Relaxed structures from a DFT study of an adatom of H on free-standing monolayer GaSe

They can include metastable forms and reference structures, such as a clean host or a free molecule. Learned potentials proposed many of the starting structures, and made any amorphous part.

A slab (Ga72HSe72, charge -2, net moment 1 μB), relaxed in r2SCAN+rVV10:
145
Lattice="22.5035 0 0 -11.2517 19.4886 0 0 0 21" pbc="T T F"
Se 18.76 2.223 6.93
Se -0.013 2.196 6.955
Se 15.01 2.161 7.024
Se -1.875 5.443 7.023
Se 13.124 5.415 7.045
Se 16.869 5.442 7.027
Se -3.755 8.689 7.046
Se 0.005 8.679 7.046
Se 5.609 18.372 6.98
Se 9.331 18.384 7.013
Se 3.737 2.142 7.068
Se 7.493 2.154 7.069
Se 11.251 2.158 7.054
Se 1.875 5.405 7.053
Se 5.62 5.401 7.063
Se 9.372 5.407 7.063
Se 3.751 8.655 7.065
Se 7.502 8.66 7.078
Se 11.25 8.667 7.074
Se 14.992 8.688 7.055
Se -5.639 11.933 7.081
Se -1.875 11.923 7.064
Se 1.886 11.916 7.071
Se 5.632 11.908 7.067
Se 9.385 11.916 7.081
Se 13.109 11.945 7.097
Se -7.528 15.174 7.109
Se -3.756 15.165 7.076
Se 0.004 15.16 7.062
Se 3.766 15.151 7.06
Se -9.401 18.39 7.077
Se -5.642 18.402 7.091
Se -1.878 18.404 7.069
Se 1.878 18.4 7.052
Se 7.557 15.176 7.212
Se 11.18 15.226 7.272
Ga 22.434 0.029 8.231
Ga 18.718 0.055 8.197
Ga 1.822 3.211 8.196
Ga 5.6 3.227 8.222
Ga 9.375 3.234 8.217
Ga 13.148 3.236 8.194
Ga 16.917 3.241 8.156
Ga 20.626 3.239 8.16
Ga -3.748 6.506 8.187
Ga -0.004 6.5 8.195
Ga 3.736 6.481 8.219
Ga 7.492 6.486 8.222
Ga 11.254 6.492 8.215
Ga 15.003 6.509 8.197
Ga 1.878 9.748 8.218
Ga 5.62 9.749 8.228
Ga -5.629 9.759 8.217
Ga -1.872 9.751 8.21
Ga 9.376 9.76 8.237
Ga 13.122 9.77 8.229
Ga -3.752 13.002 8.23
Ga 0.008 12.999 8.222
Ga 3.769 13.004 8.233
Ga -1.87 16.239 8.225
Ga 1.897 16.237 8.216
Ga 5.631 16.265 8.247
Ga -3.762 19.475 8.234
Ga 0.015 19.476 8.217
Ga 3.8 19.467 8.185
Ga -7.515 13.019 8.259
Ga 7.505 12.983 8.264
Ga 11.228 13.016 8.292
Ga -5.641 16.24 8.251
Ga -9.389 16.28 8.332
Ga -7.555 19.465 8.257
Ga 9.341 16.427 8.513
Ga 19.194 0.021 10.626
Ga 1.773 3.137 10.631
Ga 9.377 3.228 10.648
Ga 13.16 3.225 10.624
Ga 16.929 3.224 10.59
Ga 20.637 3.228 10.608
Ga -3.744 6.492 10.618
Ga -0.001 6.49 10.625
Ga 3.72 6.453 10.649
Ga 11.259 6.481 10.645
Ga 15.013 6.495 10.627
Ga -5.62 9.746 10.648
Ga -1.867 9.743 10.642
Ga 1.879 9.744 10.65
Ga 1.92 16.242 10.648
Ga 10.683 19.22 10.617
Ga 0.051 19.474 10.647
Ga 3.912 19.456 10.615
Ga 5.587 3.215 10.652
Ga 7.489 6.477 10.652
Ga 5.611 9.732 10.66
Ga 9.377 9.748 10.669
Ga 13.135 9.749 10.66
Ga -7.502 13.01 10.692
Ga -3.741 12.997 10.662
Ga 0.016 12.999 10.653
Ga 3.78 13.012 10.668
Ga 7.504 12.982 10.683
Ga 11.247 12.994 10.713
Ga -5.621 16.239 10.683
Ga -1.853 16.239 10.657
Ga 5.702 16.273 10.677
Ga -7.616 19.435 10.691
Ga -3.758 19.469 10.665
Ga -9.366 16.284 10.763
Ga 9.541 16.624 11.042
Se 5.825 18.461 11.743
Se -0.086 2.041 11.751
Se 3.709 2.15 11.798
Se 7.494 2.158 11.806
Se 11.272 2.16 11.792
Se 15.044 2.155 11.754
Se 18.765 2.207 11.785
Se -1.872 5.418 11.764
Se 1.84 5.356 11.774
Se 5.612 5.391 11.805
Se 9.378 5.399 11.801
Se 13.142 5.397 11.785
Se 16.882 5.411 11.76
Se 3.735 8.627 11.805
Se 7.495 8.64 11.808
Se 11.259 8.641 11.807
Se -3.743 8.658 11.792
Se 0.005 8.658 11.797
Se 15.012 8.653 11.802
Se -5.609 11.902 11.818
Se -1.861 11.907 11.806
Se 1.887 11.911 11.806
Se 5.615 11.875 11.833
Se 13.144 11.885 11.844
Se 7.513 15.109 11.798
Se -3.721 15.158 11.822
Se 0.027 15.164 11.807
Se 3.779 15.175 11.818
Se -9.481 18.436 11.843
Se -5.636 18.408 11.818
Se -1.844 18.407 11.806
Se 1.956 18.416 11.775
Se 9.373 11.879 11.86
Se 11.329 15.098 11.907
Se -7.456 15.151 11.87
Se 9.238 17.862 13.142
H 9.117 16.711 14.07

A slab (Ga72HSe72, charge -2, net moment 1 μB), relaxed in r2SCAN+rVV10:
145
Lattice="22.5035 0 0 -11.2517 19.4886 0 0 0 21" pbc="T T F"
Se -0.001 2.121 6.977
Se 3.733 2.159 7.013
Se 7.492 2.171 6.989
Se 11.25 2.169 6.986
Se 15.008 2.171 6.987
Se 18.768 2.159 7.011
Se -1.88 5.407 7.008
Se 1.877 5.407 7.008
Se 5.622 5.409 6.987
Se 9.375 5.417 6.988
Se 13.126 5.417 6.988
Se 16.878 5.409 6.986
Se -3.753 8.665 6.981
Se -0.002 8.664 6.98
Se 3.75 8.664 6.982
Se 7.5 8.665 6.986
Se 11.25 8.665 6.989
Se 15.001 8.665 6.986
Se -5.628 11.913 6.981
Se -1.878 11.913 6.986
Se 1.875 11.913 6.986
Se 5.625 11.913 6.981
Se 9.381 11.918 6.987
Se 13.12 11.919 6.987
Se -7.513 15.163 7.009
Se -3.753 15.162 6.98
Se -0.001 15.162 6.987
Se 3.75 15.162 6.98
Se 7.51 15.162 7.009
Se 11.251 15.18 7.012
Se -9.42 18.434 6.979
Se -5.635 18.418 7.009
Se -1.877 18.41 6.981
Se 1.873 18.41 6.98
Se 5.631 18.417 7.008
Se 9.415 18.433 6.976
Ga 7.495 0.003 8.145
Ga 11.25 0 8.141
Ga 15.004 0.003 8.143
Ga -1.806 3.204 8.133
Ga 1.803 3.205 8.133
Ga 5.602 3.239 8.149
Ga 9.369 3.248 8.143
Ga 13.131 3.247 8.143
Ga 16.899 3.239 8.147
Ga -3.75 6.496 8.144
Ga -0.002 6.495 8.143
Ga 3.747 6.496 8.144
Ga 7.493 6.496 8.143
Ga 11.25 6.499 8.146
Ga 15.008 6.497 8.142
Ga -5.625 9.75 8.141
Ga -1.875 9.743 8.141
Ga 1.872 9.743 8.14
Ga 5.622 9.75 8.141
Ga 9.374 9.755 8.143
Ga 13.127 9.756 8.143
Ga -7.505 12.999 8.144
Ga -3.755 13 8.141
Ga -0.001 12.995 8.141
Ga 3.753 13 8.14
Ga 7.501 12.998 8.144
Ga 11.25 13.022 8.149
Ga -5.631 16.246 8.145
Ga -1.882 16.245 8.141
Ga 1.879 16.245 8.14
Ga 5.628 16.246 8.143
Ga -9.383 16.329 8.134
Ga 9.38 16.329 8.133
Ga -7.579 19.454 8.136
Ga 7.576 19.454 8.133
Ga 22.498 0.001 8.692
Ga 3.711 0.011 10.578
Ga 7.503 0.003 10.574
Ga 14.998 0.003 10.572
Ga 18.792 0.01 10.576
Ga 1.862 3.216 10.576
Ga 5.619 3.249 10.582
Ga 16.882 3.249 10.58
Ga 20.639 3.215 10.575
Ga 9.371 3.25 10.578
Ga 13.13 3.25 10.577
Ga -3.753 6.502 10.573
Ga -0.001 6.494 10.575
Ga 3.75 6.502 10.573
Ga 7.497 6.497 10.578
Ga 11.25 6.499 10.579
Ga 15.004 6.497 10.577
Ga -1.875 9.744 10.576
Ga 1.872 9.744 10.576
Ga -5.622 9.751 10.575
Ga 5.619 9.751 10.576
Ga 9.376 9.752 10.578
Ga 13.125 9.752 10.578
Ga -7.5 12.993 10.574
Ga -3.755 12.999 10.576
Ga -0.001 12.995 10.575
Ga 3.753 12.999 10.576
Ga 7.498 12.993 10.573
Ga 11.25 13.003 10.582
Ga -5.632 16.246 10.577
Ga -1.881 16.245 10.576
Ga 1.878 16.245 10.576
Ga 5.629 16.247 10.575
Ga 9.401 16.277 10.576
Ga 13.1 16.275 10.576
Ga -0.001 19.487 10.575
Se 7.501 2.168 11.74
Se 11.251 2.167 11.731
Se 15 2.168 11.738
Se 18.751 2.169 11.749
Se -1.888 5.419 11.718
Se 1.885 5.419 11.719
Se 5.624 5.419 11.74
Se 9.376 5.418 11.737
Se 13.125 5.418 11.736
Se 16.877 5.419 11.739
Se -3.753 8.667 11.737
Se -0.002 8.665 11.738
Se 3.75 8.667 11.737
Se 7.498 8.666 11.731
Se 11.25 8.664 11.736
Se 15.002 8.666 11.731
Se -5.626 11.911 11.738
Se -1.877 11.913 11.731
Se 1.874 11.913 11.731
Se 5.623 11.911 11.738
Se 9.374 11.913 11.74
Se 13.127 11.913 11.74
Se -7.507 15.15 11.718
Se -3.752 15.161 11.738
Se -0.001 15.161 11.73
Se 3.749 15.161 11.738
Se 7.504 15.151 11.717
Se 11.25 15.161 11.75
Se -5.62 18.418 11.719
Se -1.874 18.409 11.738
Se 1.872 18.409 11.737
Se 5.618 18.419 11.717
Se 3.749 2.169 11.751
Se -0.002 2.383 11.942
Se -9.191 18.301 11.948
Se 9.186 18.3 11.951
Ga -0.002 0.002 12.46
H -0.001 0.01 14.024

A slab (Ga72HSe72, net moment 1 μB), relaxed in r2SCAN+rVV10:
145
Lattice="22.5035 0 0 -11.2517 19.4886 0 0 0 21" pbc="T T F"
Se 0.024 2.21 8.083
Se 3.759 2.163 8.15
Se 7.5 2.165 8.146
Se 11.25 2.165 8.134
Se 15.001 2.164 8.122
Se 18.76 2.162 8.12
Se -1.878 5.434 8.118
Se 1.883 5.423 8.138
Se 5.629 5.414 8.142
Se 9.377 5.413 8.138
Se 13.127 5.414 8.131
Se 16.878 5.415 8.122
Se -3.755 8.673 8.13
Se 0.001 8.669 8.131
Se 3.752 8.665 8.137
Se 7.502 8.661 8.14
Se 11.253 8.662 8.138
Se 15.002 8.664 8.134
Se -5.634 11.921 8.142
Se -1.881 11.916 8.137
Se 1.872 11.912 8.136
Se 5.624 11.907 8.137
Se 9.378 11.908 8.143
Se 13.127 11.911 8.146
Se 7.497 15.147 8.138
Se -3.763 15.165 8.148
Se -0.008 15.16 8.137
Se 3.744 15.154 8.132
Se 11.258 15.152 8.149
Se -1.889 18.407 8.142
Se 1.864 18.405 8.13
Se 5.607 18.399 8.118
Se 9.35 18.363 8.086
Se -7.516 15.177 8.156
Se -5.649 18.409 8.155
Se -9.442 18.443 8.261
Ga 3.74 0.011 9.333
Ga 7.489 0 9.306
Ga 11.245 0 9.294
Ga 22.306 0.115 9.306
Ga -1.86 3.248 9.264
Ga 9.379 3.248 9.299
Ga 13.13 3.247 9.288
Ga 16.881 3.247 9.277
Ga 1.888 3.257 9.294
Ga 5.631 3.251 9.307
Ga -3.752 6.504 9.283
Ga -0.003 6.502 9.287
Ga 3.756 6.503 9.299
Ga 7.504 6.496 9.3
Ga 11.254 6.495 9.295
Ga 15.005 6.495 9.288
Ga -1.877 9.748 9.292
Ga 1.875 9.747 9.295
Ga 5.626 9.744 9.299
Ga 9.378 9.742 9.301
Ga 13.129 9.743 9.299
Ga -5.629 9.751 9.294
Ga -7.507 13.003 9.306
Ga -3.755 12.997 9.301
Ga -0.003 12.995 9.296
Ga 3.748 12.992 9.296
Ga 7.498 12.985 9.3
Ga 11.252 12.987 9.308
Ga -5.636 16.247 9.316
Ga -1.881 16.242 9.301
Ga 1.871 16.241 9.292
Ga 5.619 16.24 9.287
Ga 9.375 16.224 9.295
Ga 13.112 16.244 9.333
Ga 3.744 19.486 9.284
Ga 7.508 19.477 9.264
H 21.105 0.809 10.424
Ga 7.505 -0.001 11.739
Ga 11.255 0 11.726
Ga 15.006 -0.002 11.715
Ga 18.774 -0.002 11.696
Ga -1.862 3.231 11.696
Ga 9.383 3.248 11.731
Ga 13.133 3.246 11.72
Ga 16.882 3.246 11.708
Ga 1.894 3.255 11.727
Ga 5.634 3.253 11.739
Ga -3.747 6.494 11.714
Ga -0.003 6.498 11.718
Ga 3.756 6.502 11.73
Ga 7.505 6.497 11.732
Ga 11.256 6.494 11.727
Ga 15.007 6.492 11.72
Ga -5.624 9.742 11.725
Ga -1.875 9.744 11.723
Ga 1.875 9.745 11.727
Ga 5.627 9.744 11.731
Ga 9.378 9.74 11.732
Ga 13.13 9.739 11.73
Ga -7.499 12.99 11.739
Ga -3.75 12.992 11.733
Ga 0 12.993 11.728
Ga 3.75 12.992 11.727
Ga 7.499 12.985 11.731
Ga 11.252 12.984 11.74
Ga -5.626 16.241 11.748
Ga -1.874 16.241 11.733
Ga 1.876 16.241 11.724
Ga 5.623 16.243 11.719
Ga 9.38 16.219 11.728
Ga 3.774 0.007 11.758
Ga 22.482 0.014 11.825
Ga 13.132 16.217 11.759
Se 0.013 2.194 12.904
Se 3.758 2.177 12.908
Se 7.509 2.167 12.896
Se 11.26 2.165 12.885
Se 15.011 2.164 12.874
Se 18.764 2.159 12.855
Se -1.875 5.408 12.869
Se 1.877 5.42 12.882
Se 5.629 5.419 12.895
Se 9.381 5.413 12.89
Se 13.133 5.41 12.881
Se 16.883 5.407 12.874
Se -3.748 8.657 12.881
Se 0 8.661 12.883
Se 3.75 8.665 12.891
Se 7.502 8.661 12.892
Se 11.254 8.658 12.89
Se 15.007 8.655 12.885
Se -5.623 11.904 12.892
Se -1.874 11.908 12.888
Se 1.875 11.91 12.887
Se 5.623 11.908 12.891
Se 9.374 11.904 12.894
Se 13.13 11.902 12.896
Se -7.493 15.147 12.916
Se 11.245 15.145 12.909
Se -3.746 15.155 12.897
Se 0.003 15.158 12.888
Se 3.751 15.159 12.883
Se 7.496 15.153 12.883
Se -9.346 18.389 12.909
Se -5.612 18.404 12.917
Se -1.869 18.407 12.892
Se 1.88 18.407 12.881
Se 5.631 18.409 12.869
Se 9.359 18.381 12.902

A slab (Ga72HSe72, net moment 1 μB), relaxed in HSE06:
145
Lattice="22.6561 0 0 -11.328 19.6207 0 0 0 21" pbc="T T F"
Se 0.016 2.217 8.089
Se 3.784 2.184 8.116
Se 7.555 2.181 8.12
Se 11.33 2.18 8.119
Se 15.107 2.179 8.119
Se 18.887 2.176 8.121
Se 13.218 5.449 8.119
Se 16.994 5.449 8.118
Se -1.89 5.455 8.12
Se 1.892 5.458 8.123
Se 5.667 5.453 8.119
Se 9.442 5.45 8.12
Se -3.778 8.724 8.118
Se 0 8.724 8.119
Se 3.776 8.724 8.118
Se 7.553 8.72 8.12
Se 11.329 8.719 8.12
Se 15.106 8.719 8.119
Se -5.667 11.994 8.12
Se -1.891 11.993 8.119
Se 1.886 11.992 8.119
Se 5.662 11.989 8.118
Se 9.439 11.987 8.119
Se 13.217 11.988 8.12
Se -7.557 15.265 8.117
Se -3.781 15.264 8.121
Se -0.003 15.262 8.119
Se 3.773 15.26 8.119
Se 7.548 15.254 8.122
Se 11.328 15.252 8.116
Se -5.67 18.533 8.117
Se -1.892 18.532 8.12
Se 1.884 18.531 8.118
Se 5.659 18.53 8.119
Se 9.416 18.499 8.089
Se -9.458 18.541 8.166
Ga 22.547 0.063 9.223
Ga 3.779 0.008 9.277
Ga 7.547 0 9.273
Ga 11.326 0 9.272
Ga 18.894 -0.001 9.273
Ga -1.879 3.259 9.273
Ga 1.906 3.279 9.272
Ga 5.67 3.274 9.273
Ga 9.444 3.27 9.273
Ga 13.219 3.269 9.272
Ga 16.995 3.269 9.271
Ga -3.775 6.543 9.271
Ga -0.005 6.544 9.272
Ga 3.781 6.547 9.273
Ga 7.555 6.541 9.273
Ga 11.331 6.539 9.272
Ga 15.107 6.538 9.272
Ga -5.664 9.813 9.272
Ga -1.89 9.813 9.272
Ga 1.887 9.812 9.272
Ga 5.664 9.811 9.273
Ga 9.441 9.808 9.273
Ga 13.218 9.808 9.273
Ga -7.554 13.085 9.272
Ga -3.778 13.083 9.272
Ga -0.002 13.082 9.272
Ga 3.774 13.081 9.272
Ga 7.549 13.073 9.273
Ga 11.328 13.074 9.273
Ga 9.441 16.331 9.272
Ga 13.211 16.344 9.277
Ga -5.669 16.354 9.273
Ga -1.891 16.352 9.272
Ga 1.885 16.351 9.272
Ga 5.659 16.353 9.272
Ga 3.774 19.619 9.271
H 21.308 0.778 10.499
Ga 3.779 0.008 11.728
Ga 7.548 0 11.73
Ga 11.326 0 11.728
Ga -1.878 3.258 11.727
Ga 1.907 3.28 11.729
Ga 5.671 3.274 11.73
Ga 9.444 3.27 11.729
Ga 13.219 3.269 11.728
Ga 16.996 3.268 11.727
Ga -3.775 6.543 11.727
Ga -0.004 6.543 11.728
Ga 3.781 6.547 11.729
Ga 7.555 6.541 11.729
Ga 11.331 6.539 11.729
Ga 15.107 6.538 11.728
Ga -5.664 9.812 11.728
Ga -1.889 9.812 11.728
Ga 1.887 9.812 11.728
Ga 5.664 9.811 11.729
Ga 9.441 9.808 11.729
Ga 13.218 9.808 11.729
Ga -7.554 13.085 11.73
Ga -3.778 13.082 11.729
Ga -0.002 13.082 11.728
Ga 3.774 13.081 11.728
Ga 7.549 13.073 11.729
Ga 11.328 13.073 11.729
Ga 9.441 16.33 11.729
Ga 13.211 16.344 11.728
Ga -5.669 16.354 11.73
Ga -1.89 16.352 11.729
Ga 1.886 16.351 11.728
Ga 5.66 16.353 11.728
Ga 3.775 19.619 11.727
Ga 7.567 19.618 11.726
Ga 22.549 0.062 11.778
Se -9.455 18.54 12.841
Se 0.017 2.217 12.911
Se 3.784 2.185 12.886
Se 7.555 2.181 12.882
Se 11.331 2.18 12.881
Se 15.108 2.179 12.88
Se 18.888 2.176 12.876
Se 13.218 5.449 12.881
Se 16.995 5.448 12.88
Se -1.89 5.455 12.879
Se 1.892 5.459 12.878
Se 5.667 5.453 12.883
Se 9.442 5.45 12.882
Se -3.777 8.723 12.881
Se 0 8.723 12.881
Se 3.776 8.724 12.883
Se 7.553 8.72 12.882
Se 11.33 8.719 12.882
Se 15.106 8.718 12.881
Se -5.666 11.993 12.881
Se -1.89 11.992 12.881
Se 1.886 11.992 12.881
Se 5.661 11.989 12.883
Se 9.439 11.987 12.883
Se 13.217 11.988 12.882
Se -7.555 15.264 12.886
Se -3.78 15.263 12.881
Se -0.003 15.262 12.881
Se 3.774 15.26 12.881
Se 7.547 15.254 12.879
Se 11.328 15.252 12.886
Se -5.669 18.532 12.886
Se -1.891 18.532 12.881
Se 1.885 18.531 12.881
Se 5.659 18.53 12.879
Se 9.417 18.498 12.911

A slab (Ga72HSe72, charge +1), relaxed in HSE06:
145
Lattice="22.6561 0 0 -11.328 19.6207 0 0 0 21" pbc="T T F"
Se -0.016 2.197 7.569
Se 3.773 2.196 7.571
Se 7.547 2.177 7.598
Se 11.321 2.175 7.592
Se 15.092 2.175 7.592
Se 18.866 2.177 7.599
Se 1.878 5.449 7.598
Se 9.432 5.446 7.592
Se 13.206 5.444 7.592
Se 16.98 5.446 7.592
Se -1.902 5.451 7.594
Se 5.658 5.45 7.593
Se -3.786 8.715 7.593
Se -0.01 8.716 7.595
Se 3.766 8.717 7.595
Se 7.542 8.714 7.593
Se 11.318 8.712 7.593
Se 15.094 8.712 7.592
Se -5.671 11.978 7.594
Se -1.897 11.984 7.595
Se 1.878 11.985 7.595
Se 5.653 11.984 7.595
Se 9.426 11.978 7.594
Se 13.206 11.98 7.6
Se -7.546 15.239 7.569
Se 11.302 15.237 7.571
Se -3.782 15.253 7.598
Se -0.008 15.254 7.595
Se 3.765 15.254 7.595
Se 7.538 15.253 7.599
Se -5.653 18.521 7.571
Se -1.891 18.525 7.594
Se 1.878 18.524 7.594
Se 5.646 18.525 7.594
Se 9.407 18.52 7.571
Se -9.451 18.525 7.671
Ga 3.817 0.024 8.692
Ga 7.56 -0.002 8.744
Ga 11.325 -0.001 8.748
Ga 15.086 -0.001 8.749
Ga 22.592 0.026 8.691
Ga 1.878 3.271 8.731
Ga 5.667 3.279 8.743
Ga 9.442 3.271 8.748
Ga 13.206 3.268 8.748
Ga 16.971 3.271 8.749
Ga 20.747 3.278 8.742
Ga -0.015 6.542 8.748
Ga 3.772 6.542 8.748
Ga 7.55 6.538 8.748
Ga 11.321 6.533 8.748
Ga 15.091 6.533 8.748
Ga 18.862 6.539 8.748
Ga -1.899 9.804 8.75
Ga 1.878 9.806 8.75
Ga 5.655 9.804 8.75
Ga 9.43 9.795 8.749
Ga 13.206 9.792 8.749
Ga 16.982 9.796 8.748
Ga -3.782 13.067 8.748
Ga -0.008 13.074 8.75
Ga 7.539 13.066 8.749
Ga 11.311 13.056 8.744
Ga 15.101 13.059 8.743
Ga -5.669 16.342 8.731
Ga -1.889 16.346 8.748
Ga 1.878 16.346 8.75
Ga 5.645 16.346 8.749
Ga 9.425 16.342 8.732
Ga 13.206 16.284 8.691
Ga 7.523 19.618 8.744
Ga 3.765 13.074 8.75
Ga 3.995 0.126 11.136
Ga 22.415 0.128 11.136
Ga 13.206 16.077 11.136
Ga 7.588 0.005 11.205
Ga 11.33 0 11.205
Ga 15.082 0 11.206
Ga 18.825 0.003 11.205
Ga 1.879 3.278 11.189
Ga 5.686 3.299 11.205
Ga 9.447 3.274 11.205
Ga 13.206 3.268 11.205
Ga 16.966 3.274 11.205
Ga 20.728 3.299 11.204
Ga -0.015 6.543 11.204
Ga 3.772 6.544 11.204
Ga 7.553 6.542 11.205
Ga 11.322 6.533 11.205
Ga 15.09 6.532 11.205
Ga 18.859 6.542 11.205
Ga -1.899 9.804 11.207
Ga 1.878 9.807 11.206
Ga 5.655 9.805 11.207
Ga 9.429 9.791 11.206
Ga 13.206 9.786 11.206
Ga 16.983 9.791 11.205
Ga 11.304 13.03 11.206
Ga 15.109 13.03 11.204
Ga -3.781 13.066 11.204
Ga -0.008 13.073 11.206
Ga 3.764 13.073 11.207
Ga 7.538 13.066 11.205
Ga -5.662 16.339 11.189
Ga -1.888 16.345 11.204
Ga 1.878 16.345 11.207
Ga 5.644 16.345 11.205
Ga 9.419 16.339 11.189
Se -9.449 18.525 11.96
Se -0.02 2.203 12.374
Se 3.778 2.201 12.374
Se 7.552 2.18 12.36
Se 11.322 2.176 12.363
Se 15.091 2.176 12.364
Se 18.862 2.18 12.358
Se 1.879 5.44 12.352
Se 9.434 5.447 12.363
Se 13.206 5.444 12.363
Se 16.979 5.447 12.364
Se -1.905 5.457 12.365
Se 5.661 5.457 12.366
Se -3.786 8.715 12.364
Se -0.009 8.715 12.362
Se 3.766 8.715 12.363
Se 7.542 8.714 12.364
Se 11.318 8.711 12.364
Se 15.095 8.71 12.364
Se -5.666 11.973 12.365
Se -1.897 11.985 12.363
Se 1.878 11.984 12.363
Se 5.653 11.985 12.363
Se 9.422 11.972 12.366
Se 13.207 11.974 12.359
Se -7.543 15.232 12.373
Se 11.3 15.232 12.375
Se -3.789 15.257 12.353
Se -0.01 15.254 12.363
Se 3.766 15.254 12.363
Se 7.547 15.257 12.353
Se -5.645 18.522 12.374
Se -1.884 18.524 12.366
Se 1.878 18.525 12.364
Se 5.64 18.524 12.366
Se 9.401 18.521 12.375
H -9.45 18.523 13.431

A slab (Ga72HSe72, net moment 1 μB), relaxed in HSE06:
145
Lattice="22.6561 0 0 -11.328 19.6207 0 0 0 21" pbc="T T F"
Se 0 2.209 7.005
Se 3.775 2.18 7.006
Se 7.552 2.183 6.995
Se 11.328 2.181 6.992
Se 15.104 2.183 6.995
Se 18.881 2.18 7.006
Se -1.891 5.449 7.011
Se 1.891 5.449 7.011
Se 5.666 5.449 6.995
Se 16.99 5.449 6.996
Se 9.441 5.451 6.991
Se 13.215 5.451 6.992
Se -3.776 8.722 6.988
Se 0 8.719 6.994
Se 3.776 8.722 6.988
Se 7.552 8.72 6.991
Se 11.328 8.719 6.99
Se 15.104 8.72 6.991
Se -5.662 11.989 6.987
Se -1.888 11.99 6.992
Se 1.888 11.99 6.992
Se 5.662 11.989 6.987
Se 9.442 11.989 6.993
Se 13.214 11.989 6.993
Se -7.555 15.259 7.008
Se -3.777 15.262 6.992
Se 0 15.261 6.992
Se 3.777 15.262 6.992
Se 7.555 15.259 7.008
Se 11.328 15.262 7.003
Se -9.416 18.518 7.004
Se -5.664 18.535 7.009
Se -1.886 18.53 6.988
Se 1.886 18.53 6.988
Se 5.664 18.535 7.009
Se 9.416 18.518 7.004
Ga 0 0 8.149
Ga 7.562 0.003 8.148
Ga 11.328 0 8.144
Ga 15.094 0.003 8.148
Ga 9.442 3.272 8.146
Ga 13.215 3.272 8.146
Ga 3.783 6.547 8.148
Ga 7.555 6.541 8.146
Ga 11.328 6.541 8.145
Ga 15.102 6.541 8.146
Ga 18.873 6.547 8.148
Ga -5.663 9.811 8.143
Ga -1.889 9.81 8.145
Ga 1.889 9.81 8.145
Ga 5.663 9.811 8.143
Ga 9.441 9.808 8.144
Ga 13.215 9.808 8.144
Ga -3.777 13.08 8.144
Ga 0 13.081 8.144
Ga 3.777 13.08 8.144
Ga 7.55 13.071 8.146
Ga 11.328 13.079 8.149
Ga 15.106 13.071 8.146
Ga -1.888 16.352 8.145
Ga 1.888 16.352 8.145
Ga 3.779 0.003 8.164
Ga 18.877 0.003 8.164
Ga 1.892 3.271 8.165
Ga 5.665 3.271 8.152
Ga 16.991 3.271 8.152
Ga 20.764 3.272 8.165
Ga 0 6.543 8.155
Ga -5.661 16.349 8.153
Ga 5.661 16.349 8.153
Ga 9.441 16.347 8.162
Ga 13.215 16.347 8.162
Ga 3.78 0.025 10.62
Ga 7.564 0 10.601
Ga 11.328 -0.001 10.6
Ga 15.092 0 10.601
Ga 18.877 0.025 10.62
Ga 1.911 3.261 10.621
Ga 5.675 3.277 10.609
Ga 9.443 3.273 10.602
Ga 13.213 3.273 10.603
Ga 16.981 3.277 10.609
Ga 20.745 3.261 10.621
Ga 0 6.542 10.609
Ga 7.556 6.542 10.602
Ga 11.328 6.541 10.601
Ga 15.101 6.542 10.602
Ga -3.782 6.551 10.602
Ga 3.782 6.551 10.602
Ga -5.663 9.812 10.599
Ga -1.888 9.811 10.602
Ga 1.888 9.811 10.602
Ga 5.663 9.812 10.599
Ga 9.44 9.807 10.6
Ga 13.216 9.807 10.601
Ga -7.546 13.07 10.599
Ga -3.776 13.081 10.601
Ga 0 13.081 10.6
Ga 3.776 13.081 10.601
Ga 7.546 13.07 10.599
Ga 11.328 13.068 10.606
Ga 9.46 16.336 10.619
Ga 13.196 16.336 10.619
Ga -5.663 16.35 10.607
Ga -1.888 16.351 10.602
Ga 1.888 16.351 10.602
Ga 5.663 16.35 10.607
Se -7.549 15.244 11.748
Se 7.549 15.244 11.747
Se -5.647 18.536 11.749
Se 5.647 18.536 11.749
Se 3.792 2.189 11.784
Se 7.559 2.181 11.758
Se 11.328 2.179 11.754
Se 15.097 2.181 11.758
Se 18.864 2.189 11.785
Se -1.901 5.462 11.75
Se 1.901 5.462 11.75
Se 5.668 5.456 11.758
Se 9.442 5.452 11.756
Se 13.214 5.452 11.756
Se 16.988 5.456 11.758
Se -3.778 8.727 11.757
Se 0 8.724 11.758
Se 3.778 8.727 11.757
Se 7.551 8.722 11.753
Se 11.328 8.719 11.755
Se 15.105 8.722 11.753
Se -5.66 11.986 11.756
Se -1.887 11.991 11.753
Se 1.887 11.991 11.753
Se 5.66 11.986 11.756
Se 9.437 11.985 11.755
Se 13.219 11.985 11.755
Se 11.328 15.242 11.782
Se -3.774 15.259 11.756
Se 0 15.26 11.753
Se 3.774 15.259 11.756
Se -1.882 18.53 11.757
Se 1.882 18.53 11.757
Se 0 2.379 11.891
Se -9.268 18.431 11.889
Se 9.268 18.431 11.89
Ga 0 0 12.46
H 0 -0.001 14.013
